Relaxed crystal structures

AgHgO2 (P21/c), relaxed in r2SCAN:
{"group": "P2_1/c", "cell": {"a": 3.738, "b": 5.549, "c": 5.857, "beta": 93.53}, "sites": [["Ag", "2a", 0, 0, 0], ["Hg", "2d", 0.5, 0, 0.5], ["O", "4e", 0.1583, 0.2037, 0.2975]]}

Ag5Cd2O6 (P-31m), relaxed in r2SCAN:
{"group": "P-31m", "cell": {"a": 5.892, "c": 6.274}, "sites": [["Ag", "2e", 0, 0, 0.2541], ["Ag", "3f", 0.5, 0, 0], ["Cd", "2d", "1/3", "2/3", 0.5], ["O", "6k", 0.6369, 0, 0.7021]]}

Ag3AsO4 (P-43n), relaxed in r2SCAN:
{"group": "P-43n", "cell": {"a": 6.139}, "sites": [["As", "2a", 0, 0, 0], ["Ag", "6d", 0.25, 0, 0.5], ["O", "8e", 0.1601, 0.1601, 0.1601]]}

Ag3GeO4 (P-43n), relaxed in r2SCAN:
{"group": "P-43n", "cell": {"a": 6.028}, "sites": [["Ge", "2a", 0, 0, 0], ["Ag", "6d", 0.25, 0, 0.5], ["O", "8e", 0.1696, 0.1696, 0.1696]]}

Ag5Lu2O6 (P-31m), relaxed in r2SCAN:
{"group": "P-31m", "cell": {"a": 5.931, "c": 6.253}, "sites": [["Ag", "2e", 0, 0, 0.2414], ["Ag", "3f", 0.5, 0, 0], ["Lu", "2d", "1/3", "2/3", 0.5], ["O", "6k", 0.6217, 0, 0.6925]]}

Ag5(AsO4)2 (P-4), relaxed in r2SCAN:
{"group": "P-4", "cell": {"a": 6.074, "c": 6.063}, "sites": [["Ag", "1b", 0, 0, 0.5], ["Ag", "4h", 0.2447, 0.5077, 0.2487], ["As", "2g", 0, 0.5, 0.7505], ["O", "4h", 0.1747, 0.6499, 0.9056], ["O", "4h", 0.1525, 0.333, 0.5791]]}

Ag5In2O6 (P-31m), relaxed in r2SCAN:
{"group": "P-31m", "cell": {"a": 5.821, "c": 6.263}, "sites": [["Ag", "2e", 0, 0, 0.2337], ["Ag", "3f", 0.5, 0, 0], ["In", "2d", "1/3", "2/3", 0.5], ["O", "6k", 0.6184, 0, 0.6905]]}
